Relaxed structures: P-3m1 PtSe2(0001) on F-43m GaN(111)A

3 cells of PtSe2(0001) on 4 of GaN(111)A, with [01-10] along [10-1]; the film is strained by −1.6% and −1.6% in the plane and +2.6% along its normal. The learned potential PET-MAD placed the film on the substrate, for up to three pairs of terminations. DFT then relaxed up to 6 Å on each side of the interface, with the rest of the substrate held and the rest of the film rigid, and the same atoms of each slab alone.

The interface (36 Ga, 36 N, 9 Pt and 18 Se atoms), relaxed in r2SCAN+rVV10:
99
Lattice="6.359 0 0 -3.1795 5.5071 0 0 0 51.2" pbc="T T F"
N 1.621 2.769 6.788
N 4.746 2.767 6.79
N 3.185 5.475 6.79
Ga 3.185 3.671 7.333
Ga 1.376 1.044 7.402
Ga 4.993 1.042 7.404
Ga 0.004 3.416 7.403
N 1.61 0.908 9.335
N 4.754 0.907 9.335
N 0.002 3.691 9.334
N 3.182 3.671 9.354
Ga 0.002 1.836 10.003
Ga 3.182 1.857 9.974
Ga -1.606 4.579 9.973
Ga 1.61 4.579 9.973
N 0 1.836 11.925
N 3.179 1.836 11.925
N -1.59 4.589 11.925
N 1.59 4.589 11.925
Ga 0 0 12.574
Ga 3.179 0 12.574
Ga -1.59 2.754 12.574
Ga 1.59 2.754 12.574
N 0 0 14.521
N 3.179 0 14.521
N -1.59 2.754 14.521
N 1.59 2.754 14.521
Ga 1.59 0.918 15.17
Ga 4.769 0.918 15.17
Ga 0 3.671 15.17
Ga 3.179 3.671 15.17
N 1.59 0.918 17.117
N 4.769 0.918 17.117
N 0 3.671 17.117
N 3.179 3.671 17.117
Ga 0 1.836 17.766
Ga 3.179 1.836 17.766
Ga -1.59 4.589 17.766
Ga 1.59 4.589 17.766
N 0 1.836 19.713
N 3.179 1.836 19.713
N -1.59 4.589 19.713
N 1.59 4.589 19.713
Ga 0 0 20.362
Ga 3.179 0 20.362
Ga -1.59 2.754 20.362
Ga 1.59 2.754 20.362
N 0 0 22.309
N 3.179 0 22.309
N -1.59 2.754 22.309
N 1.59 2.754 22.309
Ga 1.59 0.918 22.958
Ga 4.769 0.918 22.958
Ga 0 3.671 22.958
Ga 3.179 3.671 22.958
N 1.59 0.917 24.905
N 4.769 0.897 24.911
N 0.017 3.68 24.912
N 3.163 3.682 24.911
Ga -0.009 1.839 25.52
Ga 3.188 1.841 25.518
Ga -1.59 4.58 25.52
Ga 1.59 4.589 25.628
N -0.035 1.85 27.447
N 3.213 1.858 27.443
N -1.587 4.55 27.447
N 1.589 4.588 27.702
Ga -1.589 2.753 28.127
Ga 0.105 0.055 28.191
Ga 3.078 0.063 28.184
Ga 1.587 2.632 28.184
N 1.599 0.921 29.386
Se -1.569 2.772 30.694
Se 1.608 4.612 30.937
Se 1.607 0.94 31.2
Pt 5.802 0.919 32.331
Pt 2.674 2.829 32.327
Pt -0.471 4.591 32.337
Se 3.724 1.015 33.689
Se 0.497 2.742 33.685
Se -2.575 4.59 33.686
Se 1.607 0.95 36.38
Se -1.573 2.786 36.38
Se 1.607 4.622 36.38
Pt -0.514 0.952 37.72
Pt 2.665 2.788 37.72
Pt -0.514 4.623 37.72
Se 3.725 0.952 39.058
Se 0.546 2.788 39.058
Se -2.634 4.624 39.058
Se 1.61 0.948 41.805
Se -1.569 2.784 41.805
Se 1.61 4.62 41.805
Pt -0.509 0.95 43.125
Pt 2.671 2.786 43.125
Pt -0.509 4.621 43.125
Se 3.731 0.95 44.467
Se 0.551 2.786 44.467
Se -2.628 4.622 44.467

The strained slab of P-3m1 PtSe2(0001) alone (9 Pt and 18 Se atoms), relaxed in r2SCAN+rVV10:
27
Lattice="6.359 0 0 -3.1795 5.5071 0 0 0 26.88" pbc="T T F"
Se 1.612 0.935 6.69
Se -1.567 2.771 6.69
Se 1.612 4.607 6.69
Pt -0.507 0.935 8.033
Pt 2.673 2.771 8.033
Pt -0.507 4.607 8.033
Se 3.732 0.935 9.355
Se 0.552 2.77 9.355
Se -2.627 4.606 9.355
Se 1.609 0.94 12.104
Se -1.571 2.776 12.104
Se 1.609 4.612 12.104
Pt -0.512 0.942 13.444
Pt 2.667 2.778 13.444
Pt -0.512 4.613 13.444
Se 3.727 0.942 14.782
Se 0.548 2.778 14.782
Se -2.632 4.614 14.782
Se 1.612 0.938 17.528
Se -1.567 2.774 17.528
Se 1.612 4.61 17.528
Pt -0.507 0.94 18.849
Pt 2.673 2.776 18.849
Pt -0.507 4.611 18.849
Se 3.733 0.94 20.19
Se 0.553 2.776 20.19
Se -2.626 4.612 20.19

The interface (36 Ga, 36 N, 9 Pt and 18 Se atoms), relaxed in r2SCAN+rVV10:
99
Lattice="6.359 0 0 -3.1795 5.5071 0 0 0 53.76" pbc="T T F"
Ga -1.561 2.764 7.254
N -1.587 2.752 9.182
N 0.002 0 9.305
N 3.179 0 9.305
N 1.591 2.751 9.306
Ga 1.591 0.917 9.711
Ga 4.771 0.885 9.77
Ga 0.03 3.687 9.773
Ga 3.155 3.686 9.769
N 1.592 0.918 11.777
N 4.771 0.925 11.777
N -0.004 3.667 11.779
N 3.188 3.667 11.777
Ga 0.008 1.832 12.377
Ga 3.177 1.832 12.377
Ga -1.588 4.595 12.377
Ga 1.592 4.589 12.377
N 0 1.836 14.345
N 3.179 1.836 14.345
N -1.59 4.589 14.345
N 1.59 4.589 14.345
Ga 0 0 14.994
Ga 3.179 0 14.994
Ga -1.59 2.754 14.994
Ga 1.59 2.754 14.994
N 0 0 16.941
N 3.179 0 16.941
N -1.59 2.754 16.941
N 1.59 2.754 16.941
Ga 1.59 0.918 17.59
Ga 4.769 0.918 17.59
Ga 0 3.671 17.59
Ga 3.179 3.671 17.59
N 1.59 0.918 19.537
N 4.769 0.918 19.537
N 0 3.671 19.537
N 3.179 3.671 19.537
Ga 0 1.836 20.186
Ga 3.179 1.836 20.186
Ga -1.59 4.589 20.186
Ga 1.59 4.589 20.186
N 0 1.836 22.133
N 3.179 1.836 22.133
N -1.59 4.589 22.133
N 1.59 4.589 22.133
Ga 0 0 22.782
Ga 3.179 0 22.782
Ga -1.59 2.754 22.782
Ga 1.59 2.754 22.782
N 0 0 24.729
N 3.179 0 24.729
N -1.59 2.754 24.729
N 1.59 2.754 24.729
Ga 1.59 0.918 25.378
Ga 4.769 0.918 25.378
Ga 0 3.671 25.378
Ga 3.179 3.671 25.378
N 1.598 0.898 27.329
N 4.779 0.936 27.329
N -0.002 3.671 27.309
N 3.156 3.672 27.329
Ga 3.177 1.836 27.92
Ga 0.025 1.824 27.994
Ga -1.616 4.571 27.995
Ga 1.584 4.618 27.994
N 3.175 1.835 29.95
N 0.079 1.855 29.926
N -1.62 4.508 29.926
N 1.527 4.652 29.926
Ga -1.521 2.696 30.343
Ga 1.6 2.845 30.346
Ga -0.092 5.472 30.343
Se 2.166 0.026 32.983
Se 5.223 1.87 32.984
Se 2.096 3.597 32.985
Pt -0.018 3.667 34.332
Pt 3.162 5.504 34.268
Pt 3.162 1.832 34.38
Se 1.011 1.809 35.658
Se -2.14 3.708 35.658
Se 1.077 5.489 35.659
Se 2.104 0 38.42
Se 5.284 1.835 38.42
Se 2.104 3.671 38.42
Pt 6.343 0.001 39.759
Pt 3.163 1.837 39.759
Pt -0.016 3.673 39.759
Se 4.223 0.002 41.097
Se 1.043 1.837 41.097
Se 4.223 3.673 41.097
Se 5.288 1.833 43.844
Se 2.108 3.669 43.844
Se -1.071 5.505 43.844
Pt 3.169 1.835 45.164
Pt -0.011 3.671 45.164
Pt 3.169 5.506 45.164
Se 4.229 0 46.506
Se 1.049 1.835 46.506
Se 4.229 3.671 46.506
